Relaxed surfaces of Cs3Bi2V3O12 (R3c)

Miller indices refer to the conventional cell with roughly a = 10.7 Å, c = 25.4 Å. A slab's termination, or an adsorbate's site, needn't be the most stable one. Unless it was free, the lattice is the bulk crystal's, which may come from another functional.

A (0001) slab (8 Bi, 12 Cs, 48 O and 12 V atoms), relaxed in r2SCAN with the first 42 atoms held:
80
Lattice="10.6789 0 0 -5.3395 9.2482 0 0 0 33.8962" pbc="T T F"
Bi 5.339 3.083 12.427
Bi 0 0 12.994
O 5.046 1.277 13.563
O 7.05 3.731 13.563
O 3.923 4.24 13.563
O 2.43 0.444 14.28
O 9.079 1.882 14.28
O 4.51 6.922 14.28
V 3.994 0.664 14.83
V 8.107 3.127 14.83
V 3.917 5.457 14.83
Cs 1.18 3.015 14.957
Cs -3.318 6.718 14.957
Cs 2.138 8.763 14.957
O -1.584 4.375 15.354
O 2.343 5.688 15.354
O -0.758 8.433 15.354
O 3.979 1.86 16.124
O 7.078 2.516 16.124
O 4.961 4.872 16.124
Bi 0 6.165 16.665
Bi 5.339 3.083 17.231
O 0.294 4.36 17.801
O -1.711 6.814 17.801
O 1.417 7.323 17.801
O 6.169 0.756 18.517
O 2.91 3.527 18.517
O 6.939 4.965 18.517
V 1.345 3.747 19.067
V -2.767 6.21 19.067
V 1.422 8.54 19.067
Cs 3.318 0.553 19.195
Cs 8.541 2.597 19.195
Cs 4.159 6.098 19.195
O 0.758 2.267 19.591
O -3.755 7.458 19.591
O 2.997 8.771 19.591
O 1.36 4.943 20.362
O -1.739 5.599 20.362
O 0.379 7.955 20.362
Bi 0 0 20.902
Bi 0 6.165 21.469
Bi 0 0 8.319
O 1.577 0.825 9.368
O 9.176 0.953 9.368
O 5.265 7.47 9.368
O 0.989 3.57 9.902
O -2.743 6.607 9.902
O 1.754 8.32 9.902
V 8.013 0.26 10.563
V 1.558 2.178 10.563
V 6.447 6.81 10.563
Cs -1.828 3.877 10.775
Cs 2.896 5.726 10.775
Cs -1.068 8.893 10.775
O 7.012 1.479 11.116
O 3.114 2.437 11.116
O 5.892 5.333 11.116
O 0.458 1.749 11.872
O -4.053 7.977 11.872
O 3.596 8.77 11.872
O 1.732 0.518 22.055
O 9.364 1.241 22.055
O 4.922 7.489 22.055
O -0.601 3.89 22.785
O 2.271 6.783 22.785
O -1.671 7.823 22.785
Cs 6.4 0.299 23.223
Cs 2.398 3.556 23.223
Cs 7.22 5.393 23.223
V -1.138 2.414 23.355
V 3.818 7.056 23.355
V -2.68 9.027 23.355
O 3.58 0.966 24.022
O 8.053 2.617 24.022
O 4.386 5.665 24.022
O 0.052 1.779 24.559
O -3.825 8.313 24.559
O 3.773 8.404 24.559
Bi 0 0 25.606

A (11-20) slab (8 Bi, 12 Cs, 48 O and 12 V atoms), relaxed in r2SCAN with the first 36 atoms held:
80
Lattice="10.4802 0 0 -0.4011 14.9571 0 0 0 30.0375" pbc="T T F"
O 3.075 4.47 12.643
O 7.261 3.069 12.728
O 3.292 7.215 13.107
O 6.975 0.326 13.179
Cs -0.016 3.884 13.529
O 5.489 5.505 13.709
V 3.738 5.711 13.694
V 6.558 1.835 13.771
O 4.818 2.074 13.766
O 0.905 10.496 13.933
O 9.049 11.881 13.949
O 4.318 9.964 14.06
O 5.674 12.453 14.088
Cs 7.202 8.368 14.37
Cs 2.965 14.194 14.487
O 1.878 1.956 14.692
O 8.404 5.565 14.779
V -0.253 11.198 14.921
V 4.987 11.198 15.116
O 7.118 1.956 15.346
O 3.164 5.565 15.259
Cs 8.205 14.194 15.55
Cs 1.962 8.368 15.667
O 0.434 12.453 15.949
O 9.558 9.964 15.978
O 6.145 10.496 16.104
O 3.809 11.881 16.089
V 1.318 1.835 16.266
O 10.058 2.074 16.272
O 0.248 5.505 16.328
V 8.978 5.711 16.343
Cs 5.225 3.884 16.508
O 1.735 0.326 16.859
O 8.532 7.215 16.93
O 2.02 3.069 17.31
O 8.315 4.47 17.395
Cs 4.956 11.285 8.262
O 6.432 3.141 8.72
O 3.923 4.27 8.745
O 6.785 9.5 9.542
V 5.192 3.719 9.629
O 3.111 12.967 9.633
Cs 3.347 6.713 10.099
Cs 7.12 0.808 10.191
O 5.682 5.066 10.709
O 4.744 2.405 10.763
O 4.423 9.576 10.901
O 5.506 12.945 10.946
V 6.176 9.261 11.039
V 3.748 13.232 11.113
O 6.502 7.71 11.615
O 3.403 14.785 11.685
O 6.846 10.437 12.192
Bi 3.357 2.239 12.281
Bi 6.988 5.264 12.289
O 3.128 12.054 12.285
Bi 2.955 9.966 12.456
Bi 6.994 12.503 12.462
Bi 8.196 9.966 17.581
Bi 1.754 12.503 17.575
Bi 1.748 5.264 17.748
Bi 8.597 2.239 17.757
O 1.606 10.437 17.845
O 8.368 12.054 17.753
O 1.262 7.71 18.423
O 8.643 14.785 18.352
V 8.989 13.232 18.924
V 0.936 9.261 18.999
O 9.663 9.576 19.137
O 0.266 12.945 19.092
O 9.985 2.405 19.275
O 0.442 5.066 19.328
Cs 1.88 0.808 19.847
Cs 8.587 6.713 19.939
V -0.048 3.719 20.408
O 8.351 12.967 20.405
O 1.545 9.5 20.496
O 1.192 3.141 21.318
O 9.164 4.27 21.293
Cs -0.284 11.285 21.776

A (10-14) slab (8 Bi, 12 Cs, 48 O and 12 V atoms), relaxed in r2SCAN with the first 32 atoms held:
80
Lattice="10.6789 0 0 0 14.9624 0 0 0 25.8489" pbc="T T F"
O 3.6 4.675 11.002
O 7.078 12.156 11.002
O 1.584 2.706 11.42
O 9.095 10.187 11.42
V 6.762 1.518 11.601
V 3.917 8.999 11.601
O 6.169 -0.001 11.977
O 4.51 7.48 11.977
O 8.336 1.624 12.164
Bi 5.339 4.835 12.236
O 2.343 9.105 12.164
Bi 5.339 12.316 12.236
O 5.718 2.733 12.337
O 4.961 10.214 12.337
Cs 3.318 0.551 12.421
Cs 7.36 8.032 12.421
O 10.385 4.105 13.428
O 0.294 11.586 13.428
Bi 0 1.973 13.515
O 7.769 5.197 13.547
Bi 0 9.455 13.515
O 2.91 12.678 13.547
Cs 2.138 6.347 13.579
Cs 8.541 13.828 13.579
O 9.921 6.844 13.719
O 0.758 14.325 13.719
V 9.334 5.328 14.125
V 1.345 12.809 14.125
O 3.74 4.012 14.361
O 6.939 11.493 14.361
O 1.711 2.082 14.818
O 8.968 9.564 14.818
O 7.749 5.228 8.151
O 2.93 12.71 8.151
Bi 5.194 1.911 8.417
O 5.197 4.164 8.385
Bi 5.485 9.393 8.417
O 5.482 11.645 8.385
Cs 2.777 6.538 8.56
O 5.637 6.998 8.562
Cs 7.902 14.019 8.56
O 5.042 14.479 8.562
V 6.302 5.43 8.87
V 4.377 12.911 8.87
O 1.711 3.998 9.09
O 8.968 11.479 9.09
O 6.769 1.77 9.831
O 3.674 2.008 9.79
O 3.91 9.251 9.831
O 7.005 9.489 9.79
Cs 9.468 3.919 10.205
Cs 1.211 11.4 10.205
V 2.625 3.366 10.306
V 8.054 10.847 10.306
O 6.628 5.209 10.615
O 4.05 12.69 10.615
O 9.358 1.641 15.142
O 1.321 9.122 15.142
V 2.717 3.369 15.498
V 7.962 10.85 15.498
Cs 6.554 2.989 15.563
Cs 4.125 10.47 15.563
O 9.301 5.096 15.904
O 1.378 12.577 15.904
O 1.72 4.754 16.052
O 8.959 12.235 16.052
O 3.654 2.72 16.691
O 7.025 10.201 16.691
V 9.668 1.404 16.885
V 1.011 8.885 16.885
O 0.373 7.311 17.187
O 10.306 14.792 17.187
Cs 2.481 0.276 17.355
O 0.107 2.656 17.402
Bi 0.148 4.89 17.357
Cs 8.198 7.758 17.355
O 10.572 10.137 17.402
Bi 10.531 12.371 17.357
O 8.218 1.615 17.595
O 2.461 9.096 17.595

A (10-17) slab (16 Bi, 24 Cs, 96 O and 24 V atoms), relaxed in r2SCAN with the first 93 atoms held:
160
Lattice="10.6789 0 0 -5.3395 23.1837 0 0 0 32.6839" pbc="T T F"
Cs 2.138 20.276 12.621
Bi 0 3.211 12.662
O 1.36 11.232 12.874
O 1.711 15.842 12.865
O 3.74 17.825 12.856
V -1.345 19.16 12.923
O -0.758 20.729 12.87
O 0.83 5.846 13.008
V 1.422 7.411 12.985
O 6.924 8.609 13.077
O -1.739 10.621 13.114
O -1.417 15.369 13.051
Bi 5.339 0.135 13.261
Cs 8.658 6.284 13.564
O 2.997 7.387 13.557
O 5.633 2.23 13.658
V 2.767 16.867 13.823
Cs 6.52 17.018 13.901
O 8.249 3.267 14.021
O 0.379 8.429 13.975
Cs 3.201 4.38 14.312
Bi 0 10.499 14.352
O 1.6 1.929 14.546
V 6.685 3.264 14.613
O 6.098 4.833 14.56
O -1.36 18.52 14.565
O -1.711 23.13 14.555
O -0.83 13.134 14.698
V -1.422 14.699 14.675
O 1.417 22.656 14.741
O 3.755 15.897 14.767
O 1.739 17.909 14.805
Bi 5.339 7.422 14.951
O -2.997 14.675 15.247
O 5.046 9.518 15.349
Cs 2.021 13.571 15.254
V 2.572 0.971 15.514
Cs 9.498 1.122 15.591
O 2.43 10.555 15.711
O -0.379 15.716 15.666
Cs 7.477 11.668 16.002
Bi 0 17.787 16.042
O 7.05 7.234 16.246
O -1.6 9.217 16.236
O 6.7 2.624 16.255
V 3.994 10.552 16.304
O 4.581 12.12 16.25
O 3.923 6.76 16.432
O 0.83 20.422 16.388
V 1.422 21.986 16.365
O 1.584 0.001 16.457
O 3.6 2.013 16.495
Bi 5.339 14.71 16.642
Cs -2.021 20.859 16.945
O 2.997 21.963 16.937
O 5.633 16.806 17.039
V 8.107 8.259 17.204
Cs 1.18 8.41 17.281
O -2.43 17.843 17.401
O 0.379 23.004 17.356
Bi 5.339 1.891 17.733
Cs 3.201 18.956 17.692
O 3.979 9.912 17.945
O 3.629 14.522 17.936
O 1.6 16.505 17.927
O 6.098 19.408 17.941
V -3.994 17.84 17.994
O 4.51 4.526 18.079
V 3.917 6.09 18.056
O -1.584 7.289 18.148
O 6.756 14.048 18.122
O 7.078 9.301 18.185
Bi 5.339 21.998 18.332
Cs 7.36 4.963 18.635
O 2.343 6.067 18.628
O 10.385 0.91 18.729
V 2.572 15.547 18.894
O 4.961 7.108 19.046
Cs -1.18 15.698 18.972
O 7.769 1.947 19.092
Cs 2.138 3.06 19.383
Bi 5.339 9.178 19.423
O 3.74 0.609 19.617
O -0.758 3.512 19.631
O 6.7 17.2 19.636
O -3.629 21.81 19.626
V 9.334 1.944 19.684
V 6.762 13.378 19.746
O 6.169 11.814 19.769
O 1.584 14.577 19.838
O 3.923 21.336 19.812
O 3.6 16.589 19.876
Bi 0 6.102 20.022
Bi 0.026 1.581 8.325
O 0.178 3.611 8.704
O 8.251 4.72 8.803
O 3.626 2.92 9.498
V -0.983 4.711 9.539
O 9.102 1.208 9.57
O -0.279 6.255 9.588
O 1.505 1.008 9.653
Cs 2.595 5.596 9.693
Bi -0.103 8.651 9.988
V 2.685 2.047 10.53
Cs 6.488 2.916 10.474
O -0.136 10.791 10.489
O 2.447 11.853 10.474
O 7.046 10.416 11.109
O 4.223 21.991 11.058
V 9.062 0.358 11.168
O 9.43 4.052 11.154
V 1.015 11.893 11.248
Cs -2.492 12.986 11.154
O 1.443 8.087 11.328
O -1.652 8.345 11.307
O 0.357 13.472 11.324
O 3.658 1.102 11.497
O 1.781 3.238 11.476
Bi 0.066 15.944 11.64
O 7.5 0.388 11.763
O -0.274 18.064 12.015
V 7.959 9.514 12.14
Cs -3.64 21.963 12.095
O 10.195 1.194 12.242
Cs 4.14 10.091 12.195
O -2.893 19.136 12.358
O -2.362 13.379 20.296
Cs 3.197 12.222 20.387
O 0.452 8.136 20.477
Cs 1.186 22.512 20.528
V -2.622 22.903 20.579
Cs -1.747 10.534 20.673
O 5.703 14.461 20.706
O 3.128 8.981 20.957
Bi 5.272 16.55 21.058
O 7.008 8.148 21.233
O 8.91 6.045 21.256
O 4.885 19.065 21.333
O 1.697 0.909 21.447
O 9.285 1.293 21.356
V 4.254 20.647 21.429
O 1.274 5.295 21.551
V 1.573 8.962 21.567
O -1.691 21.993 21.592
O 1.05 10.505 21.723
Cs -2.964 19.504 21.717
V 7.999 7.225 22.202
O 2.818 20.69 22.201
O 5.421 21.714 22.227
Cs 4.213 6.487 22.279
Bi 0.102 0.664 22.717
O 0.354 3.07 23.098
Cs 8.15 3.7 23.118
O -1.514 8.283 23.079
V 1.026 4.626 23.161
O 7.068 6.346 23.241
O 1.569 8.093 23.155
O 2.474 4.634 23.895
O -0.159 5.687 24.021
Bi -0.03 7.717 24.403
